Tetragonal FeAg2Cu from first principles

FeAg2Cu was modelled from FePd2Cu (P4/mmm; itself a constructed crystal) by replacing Pd by Ag.

r2SCAN: meta-GGA DFT (our DFT code), gave the structure
HSE06: hybrid DFT (our DFT code), relaxed for itself
PBEsol: plane-wave DFT (our DFT code), relaxed for itself

Computing times, on virtual CPUs of a shared AMD EPYC server
Method | k-points | One run
r2SCAN (our DFT code) | 14×14×5 | 69 s on 1 CPU
PBEsol (our DFT code) | 14×14×5 | 40 s on 1 CPU
r2SCAN+SOC (VASP) | 14×14×5 | not given
r2SCAN+rVV10 (our DFT code) | 14×14×5 | 64 s on 2 CPUs
TM (VASP) | 14×14×5 | not given
HSE06 (our DFT code) | 11×11×4 | 64 s on 6 CPUs
PBEsol+DMFT (w2dynamics) | 22×22×8 | not given
One run is the wall time to compute the 4-atom cell from scratch, at fixed geometry with those k-points, plus any analysis of its bands, orbitals and charges, which differs between methods. DMFT's k-points and times are for primitive cells, which can have fewer atoms, and one run covers its bands and all the iterations of its loop.

A machine-learned potential finds that this structure, once disturbed, distorts and gains at least 9 meV per atom. r2SCAN tends to overstate a metal's moments. HSE06 tends to make a metal's bands too wide and its moments too large, so a GGA is often nearer to measurement. The density of states is a broadened average over interpolated bands, and can be 20% or more from the value at the Fermi level itself. Bulk FeAg2Cu was computed with parallel spins. At its relaxed geometry under PBEsol, the lower of two antiparallel starts ends within 15 meV per magnetic atom, so the true order is left open.

data_FeAg2Cu
_symmetry_space_group_name_H-M 'P4/mmm'
_symmetry_Int_Tables_number 123
_cell_length_a 2.742
_cell_length_b 2.742
_cell_length_c 7.819
_cell_angle_alpha 90
_cell_angle_beta 90
_cell_angle_gamma 90
loop_
_atom_site_label
_atom_site_fract_x
_atom_site_fract_y
_atom_site_fract_z
Fe1 0 0 0
Cu1 0 0 0.5
Ag1 0.5 0.5 0.2574

At 0 K, r2SCAN finds no imaginary vibration at the zone centre, though HSE06 finds it unstable, with imaginary vibration at the zone centre (down to 33i cm⁻¹). In r2SCAN it is unstable against its elements.

Property | r2SCAN | HSE06 | PBEsol
Formation energy (eV/atom) | 0.269 | 0.167 | 0.273
Spin moment per atom (μB) | 0.76 | 0.83 | 0.70
Volume per atom (Å³) | 14.69 | 15.49 | 14.14
Bulk modulus (GPa) | n/a | n/a | 141
Density of states at E_F (states/eV per atom) | 0.53 | 0.32 | 0.63

It has no band gap in r2SCAN. It has none in HSE06 either. Dynamical mean-field theory (PBEsol+DMFT in w2dynamics; U = 6.6 eV and J = 0.82 eV on Fe d) describes the paramagnet at 600 K. Such results depend on U and J. The paramagnet is a metal whose carriers scatter strongly off the large moments of Fe, so no mass enhancement is given. It has unscreened d moments of up to 2.7 μB.